Relaxed structures from a DFT study of [CH3][N]1[Si]2[N]([CH3])[C]12[CH3] adsorbed on Ru(10-11)

They can include metastable forms and reference structures, such as a clean host or a free molecule. Learned potentials proposed many of the starting structures, and made any amorphous part.

A slab (C4H9N2Ru56Si), relaxed in rev-vdW-DF2 with the first 28 atoms held:
72
Lattice="9.7555 0 0 -4.8777 9.4871 0 0 0 25" pbc="T T F"
Ru 3.493 0 6
Ru 8.371 1.355 6
Ru 3.493 2.711 6
Ru -1.385 4.066 6
Ru 3.493 5.421 6
Ru -1.385 6.777 6
Ru 3.493 8.132 6
Ru 0.866 0 6.343
Ru 5.743 1.355 6.343
Ru 0.866 2.711 6.343
Ru 5.744 4.066 6.343
Ru 0.866 5.421 6.343
Ru 5.744 6.777 6.343
Ru 0.866 8.132 6.343
Ru 7.241 0 8.058
Ru 2.363 1.355 8.058
Ru 7.241 2.711 8.058
Ru 2.363 4.066 8.058
Ru -2.515 5.421 8.058
Ru 2.363 6.777 8.058
Ru -2.515 8.132 8.058
Ru 4.614 0 8.401
Ru -0.264 1.355 8.401
Ru 4.614 2.711 8.401
Ru -0.264 4.066 8.401
Ru 4.614 5.421 8.401
Ru -0.264 6.777 8.401
Ru 4.614 8.132 8.401
Ru 6.11 1.355 10.131
Ru 1.215 2.724 10.13
Ru 1.216 5.421 10.131
Ru 6.107 6.791 10.132
Ru 1.216 0.011 10.15
Ru 6.104 4.072 10.165
Ru 1.215 8.135 10.152
Ru 3.477 1.376 10.496
Ru 8.351 2.715 10.481
Ru 3.472 4.071 10.495
Ru -1.404 5.428 10.482
Ru 3.476 6.765 10.498
Ru -1.406 8.148 10.483
Ru 3.472 9.482 10.485
Ru 5.006 0 12.143
Ru 0.12 1.365 12.143
Ru 0.125 4.073 12.146
Ru 0.119 6.781 12.144
Ru 5.006 8.145 12.142
Ru 5.037 2.716 12.178
Ru 5.039 5.426 12.177
Ru 2.333 0.004 12.426
Ru 7.221 1.351 12.428
Ru 7.257 4.071 12.441
Ru -2.536 6.794 12.426
Ru 2.333 8.138 12.425
Ru 2.312 2.679 12.47
Ru 2.311 5.464 12.47
Si 3.832 4.069 13.869
H 3.938 1.004 14.898
H 4.014 7.134 14.904
N 3.942 2.998 15.438
N 3.972 5.136 15.432
C 4.004 1.609 15.817
C 4.074 6.52 15.817
C 4.044 4.067 16.228
H 4.957 1.358 16.313
H 5.039 6.742 16.306
H 3.164 1.323 16.473
H 3.251 6.822 16.487
C 4.239 4.085 17.703
H 5.281 4.359 17.936
H 4.03 3.103 18.144
H 3.589 4.84 18.167

A slab (C4H9N2Ru56Si), relaxed in rev-vdW-DF2 with the first 28 atoms held:
72
Lattice="9.7555 0 0 -4.8777 9.4871 0 0 0 25" pbc="T T F"
Ru 3.493 0 6
Ru 8.371 1.355 6
Ru 3.493 2.711 6
Ru -1.385 4.066 6
Ru 3.493 5.421 6
Ru -1.385 6.777 6
Ru 3.493 8.132 6
Ru 0.866 0 6.343
Ru 5.743 1.355 6.343
Ru 0.866 2.711 6.343
Ru 5.744 4.066 6.343
Ru 0.866 5.421 6.343
Ru 5.744 6.777 6.343
Ru 0.866 8.132 6.343
Ru 7.241 0 8.058
Ru 2.363 1.355 8.058
Ru 7.241 2.711 8.058
Ru 2.363 4.066 8.058
Ru -2.515 5.421 8.058
Ru 2.363 6.777 8.058
Ru -2.515 8.132 8.058
Ru 4.614 0 8.401
Ru -0.264 1.355 8.401
Ru 4.614 2.711 8.401
Ru -0.264 4.066 8.401
Ru 4.614 5.421 8.401
Ru -0.264 6.777 8.401
Ru 4.614 8.132 8.401
Ru 1.216 0 10.131
Ru 6.107 1.37 10.132
Ru 1.232 5.421 10.131
Ru 6.093 6.791 10.13
Ru 1.216 2.714 10.153
Ru 6.094 4.077 10.151
Ru 1.227 8.137 10.165
Ru 8.352 0.007 10.481
Ru 3.476 1.344 10.498
Ru 8.35 2.727 10.483
Ru 3.473 4.061 10.485
Ru -1.401 5.442 10.497
Ru 3.474 6.781 10.48
Ru -1.406 8.137 10.495
Ru 0.121 1.359 12.144
Ru 5.006 2.724 12.142
Ru 0.129 4.066 12.143
Ru 4.999 5.431 12.143
Ru 5.003 8.14 12.146
Ru 5.041 0.005 12.174
Ru 0.16 6.782 12.178
Ru 7.221 1.373 12.426
Ru 2.334 2.717 12.426
Ru 7.212 4.069 12.426
Ru 2.344 5.417 12.427
Ru 2.38 8.137 12.44
Ru 2.313 0.043 12.474
Ru -2.565 6.746 12.471
Si -1.042 8.137 13.871
H 4.066 1.71 14.894
H -0.973 5.067 14.907
N -0.889 7.065 15.43
N -0.813 9.202 15.43
C 4.244 1.098 15.793
C -0.808 5.678 15.809
H 5.271 1.306 16.139
H 0.185 5.416 16.212
C -0.699 8.129 16.212
H -1.582 5.41 16.549
H 3.527 1.414 16.569
C -0.365 8.101 17.662
H 0.681 7.781 17.792
H -0.485 9.091 18.118
H -0.999 7.375 18.19

A slab (C4H9N2Ru56Si), relaxed in rev-vdW-DF2 with the first 28 atoms held:
72
Lattice="9.7555 0 0 -4.8777 9.4871 0 0 0 25" pbc="T T F"
Ru 3.493 0 6
Ru 8.371 1.355 6
Ru 3.493 2.711 6
Ru -1.385 4.066 6
Ru 3.493 5.421 6
Ru -1.385 6.777 6
Ru 3.493 8.132 6
Ru 0.866 0 6.343
Ru 5.743 1.355 6.343
Ru 0.866 2.711 6.343
Ru 5.744 4.066 6.343
Ru 0.866 5.421 6.343
Ru 5.744 6.777 6.343
Ru 0.866 8.132 6.343
Ru 7.241 0 8.058
Ru 2.363 1.355 8.058
Ru 7.241 2.711 8.058
Ru 2.363 4.066 8.058
Ru -2.515 5.421 8.058
Ru 2.363 6.777 8.058
Ru -2.515 8.132 8.058
Ru 4.614 0 8.401
Ru -0.264 1.355 8.401
Ru 4.614 2.711 8.401
Ru -0.264 4.066 8.401
Ru 4.614 5.421 8.401
Ru -0.264 6.777 8.401
Ru 4.614 8.132 8.401
Ru 6.11 1.355 10.132
Ru 1.215 2.724 10.131
Ru 1.216 5.421 10.13
Ru 6.107 6.791 10.132
Ru 1.216 0.011 10.15
Ru 6.104 4.072 10.165
Ru 1.215 8.135 10.152
Ru 3.477 1.376 10.496
Ru 8.351 2.715 10.481
Ru 3.472 4.071 10.495
Ru -1.404 5.428 10.482
Ru 3.476 6.765 10.498
Ru -1.406 8.148 10.483
Ru 3.472 9.482 10.485
Ru 5.006 -0.001 12.144
Ru 0.12 1.365 12.143
Ru 0.124 4.073 12.147
Ru 0.119 6.781 12.144
Ru 5.006 8.145 12.142
Ru 5.037 2.716 12.178
Ru 5.039 5.426 12.177
Ru 2.333 0.004 12.426
Ru 7.221 1.351 12.428
Ru 7.257 4.071 12.441
Ru -2.536 6.794 12.426
Ru 2.333 8.137 12.425
Ru 2.311 2.679 12.469
Ru 2.311 5.464 12.47
Si 3.832 4.071 13.868
H 3.92 1 14.906
H 4.021 7.128 14.897
N 3.917 2.998 15.433
N 3.963 5.136 15.439
C 3.963 1.612 15.821
C 4.053 6.524 15.818
C 4.01 4.064 16.23
H 4.9 1.363 16.348
H 5.001 6.75 16.333
H 3.105 1.334 16.458
H 3.207 6.832 16.456
C 4.162 4.037 17.71
H 5.156 3.644 17.975
H 4.054 5.039 18.141
H 3.415 3.366 18.158

A slab (C4H9N2Ru56Si), relaxed in rev-vdW-DF2 with the first 28 atoms held:
72
Lattice="9.7555 0 0 -4.8777 9.4871 0 0 0 25" pbc="T T F"
Ru 3.493 0 6
Ru 8.371 1.355 6
Ru 3.493 2.711 6
Ru -1.385 4.066 6
Ru 3.493 5.421 6
Ru -1.385 6.777 6
Ru 3.493 8.132 6
Ru 0.866 0 6.343
Ru 5.743 1.355 6.343
Ru 0.866 2.711 6.343
Ru 5.744 4.066 6.343
Ru 0.866 5.421 6.343
Ru 5.744 6.777 6.343
Ru 0.866 8.132 6.343
Ru 7.241 0 8.058
Ru 2.363 1.355 8.058
Ru 7.241 2.711 8.058
Ru 2.363 4.066 8.058
Ru -2.515 5.421 8.058
Ru 2.363 6.777 8.058
Ru -2.515 8.132 8.058
Ru 4.614 0 8.401
Ru -0.264 1.355 8.401
Ru 4.614 2.711 8.401
Ru -0.264 4.066 8.401
Ru 4.614 5.421 8.401
Ru -0.264 6.777 8.401
Ru 4.614 8.132 8.401
Ru 6.107 6.779 10.135
Ru 1.21 8.153 10.12
Ru 1.223 0.011 10.173
Ru 6.105 1.359 10.153
Ru 1.223 2.709 10.151
Ru 6.093 4.063 10.152
Ru 1.217 5.431 10.152
Ru 8.359 0.013 10.517
Ru 3.479 1.357 10.479
Ru 8.356 2.717 10.487
Ru 3.466 4.076 10.473
Ru -1.409 5.422 10.482
Ru 3.476 6.8 10.476
Ru -1.408 8.135 10.477
Ru 4.988 2.713 12.143
Ru 0.145 4.098 12.117
Ru 5.001 5.419 12.134
Ru 0.115 6.773 12.139
Ru 0.127 9.485 12.133
Ru 0.15 1.391 12.215
Ru 5.041 8.128 12.198
Ru 2.414 0.008 12.446
Ru 2.389 2.741 12.429
Ru 7.207 4.099 12.417
Ru 2.346 5.422 12.427
Ru -2.529 6.766 12.421
Ru 2.31 8.044 12.447
Ru 7.222 1.387 12.598
Si 3.785 9.28 13.904
N -0.279 1.47 14.311
C 8.154 2.073 14.481
N 7.31 0.968 14.671
H -1.064 4.116 14.899
H 1.586 1.035 15.142
H 1.13 2.757 15.247
H 6.972 3.731 15.19
H 5.559 0.015 15.255
C 0.748 1.725 15.325
H 5.466 1.795 15.3
C 7.999 3.343 15.267
C 6.118 0.93 15.503
H 0.352 1.549 16.342
H -1.54 3.168 16.338
H 6.4 0.912 16.57

A slab (C4H9N2Ru56Si), relaxed in rev-vdW-DF2 with the first 28 atoms held:
72
Lattice="9.7555 0 0 -4.8777 9.4871 0 0 0 25" pbc="T T F"
Ru 3.493 0 6
Ru 8.371 1.355 6
Ru 3.493 2.711 6
Ru -1.385 4.066 6
Ru 3.493 5.421 6
Ru -1.385 6.777 6
Ru 3.493 8.132 6
Ru 0.866 0 6.343
Ru 5.743 1.355 6.343
Ru 0.866 2.711 6.343
Ru 5.744 4.066 6.343
Ru 0.866 5.421 6.343
Ru 5.744 6.777 6.343
Ru 0.866 8.132 6.343
Ru 7.241 0 8.058
Ru 2.363 1.355 8.058
Ru 7.241 2.711 8.058
Ru 2.363 4.066 8.058
Ru -2.515 5.421 8.058
Ru 2.363 6.777 8.058
Ru -2.515 8.132 8.058
Ru 4.614 0 8.401
Ru -0.264 1.355 8.401
Ru 4.614 2.711 8.401
Ru -0.264 4.066 8.401
Ru 4.614 5.421 8.401
Ru -0.264 6.777 8.401
Ru 4.614 8.132 8.401
Ru 6.109 1.356 10.132
Ru 1.222 2.725 10.13
Ru 1.223 5.422 10.131
Ru 6.106 6.79 10.133
Ru 1.22 0.01 10.153
Ru 6.105 4.071 10.165
Ru 1.22 8.137 10.154
Ru 3.475 1.373 10.496
Ru 8.35 2.714 10.479
Ru 3.481 4.071 10.499
Ru -1.406 5.429 10.479
Ru 3.474 6.768 10.499
Ru -1.404 8.145 10.483
Ru 3.477 9.486 10.487
Ru 0.125 1.366 12.145
Ru 0.144 4.072 12.133
Ru 0.122 6.779 12.145
Ru 5.007 8.148 12.145
Ru 0.13 9.484 12.145
Ru 5.021 2.708 12.185
Ru 5.024 5.433 12.187
Ru 7.217 1.358 12.423
Ru 7.263 4.072 12.435
Ru -2.539 6.788 12.422
Ru 2.336 8.146 12.43
Ru -2.54 9.484 12.431
Ru 2.322 2.663 12.476
Ru 2.32 5.485 12.472
Si 3.817 4.069 13.879
H 6.889 3.713 14.88
H 0.77 4.113 15.05
N 4.925 4.085 15.42
N 2.79 4.115 15.49
C 6.326 4.139 15.735
C 1.42 4.126 15.939
H 6.684 5.171 15.892
C 3.884 4.135 16.252
H 1.18 3.236 16.547
H 1.185 5.035 16.519
H 6.571 3.525 16.617
C 3.907 4.213 17.738
H 4.927 4.136 18.131
H 3.474 5.171 18.067
H 3.291 3.411 18.17

A slab (C4H9N2Ru56Si), relaxed in rev-vdW-DF2 with the first 28 atoms held:
72
Lattice="9.7555 0 0 -4.8777 9.4871 0 0 0 25" pbc="T T F"
Ru 3.493 0 6
Ru 8.371 1.355 6
Ru 3.493 2.711 6
Ru -1.385 4.066 6
Ru 3.493 5.421 6
Ru -1.385 6.777 6
Ru 3.493 8.132 6
Ru 0.866 0 6.343
Ru 5.743 1.355 6.343
Ru 0.866 2.711 6.343
Ru 5.744 4.066 6.343
Ru 0.866 5.421 6.343
Ru 5.744 6.777 6.343
Ru 0.866 8.132 6.343
Ru 7.241 0 8.058
Ru 2.363 1.355 8.058
Ru 7.241 2.711 8.058
Ru 2.363 4.066 8.058
Ru -2.515 5.421 8.058
Ru 2.363 6.777 8.058
Ru -2.515 8.132 8.058
Ru 4.614 0 8.401
Ru -0.264 1.355 8.401
Ru 4.614 2.711 8.401
Ru -0.264 4.066 8.401
Ru 4.614 5.421 8.401
Ru -0.264 6.777 8.401
Ru 4.614 8.132 8.401
Ru 6.089 1.37 10.146
Ru 1.228 2.713 10.143
Ru 6.08 4.082 10.108
Ru 6.079 6.771 10.108
Ru 1.227 8.141 10.143
Ru -3.668 9.486 10.147
Ru 1.239 5.427 10.17
Ru 8.342 0.012 10.48
Ru 3.467 1.352 10.479
Ru -1.398 2.741 10.503
Ru 3.473 4.061 10.472
Ru -1.38 5.425 10.517
Ru 3.468 6.787 10.472
Ru -1.398 8.11 10.505
Ru 4.996 0.033 12.133
Ru 0.119 1.332 12.131
Ru 5.006 2.73 12.14
Ru 4.981 5.425 12.139
Ru 5.006 8.122 12.136
Ru 0.165 4.027 12.198
Ru 0.161 6.825 12.199
Ru 7.209 1.363 12.416
Ru 2.389 2.641 12.423
Ru 2.385 8.208 12.422
Ru -2.547 9.484 12.418
Ru 7.183 4.04 12.486
Ru 2.397 5.425 12.532
Ru -2.572 6.81 12.48
Si -1.121 5.421 13.88
N 0.357 4.306 14.298
N 0.355 6.539 14.299
C 1.327 5.424 14.408
H -0.411 2.494 14.984
H 1.366 2.59 15.046
H -0.414 8.349 14.988
H 1.364 8.257 15.046
C 0.434 3.163 15.204
C 0.433 7.682 15.205
H 2.896 4.542 15.586
C 2.241 5.423 15.611
H 2.888 6.311 15.593
H 0.382 3.49 16.256
H 0.383 7.354 16.257
H 1.678 5.417 16.564
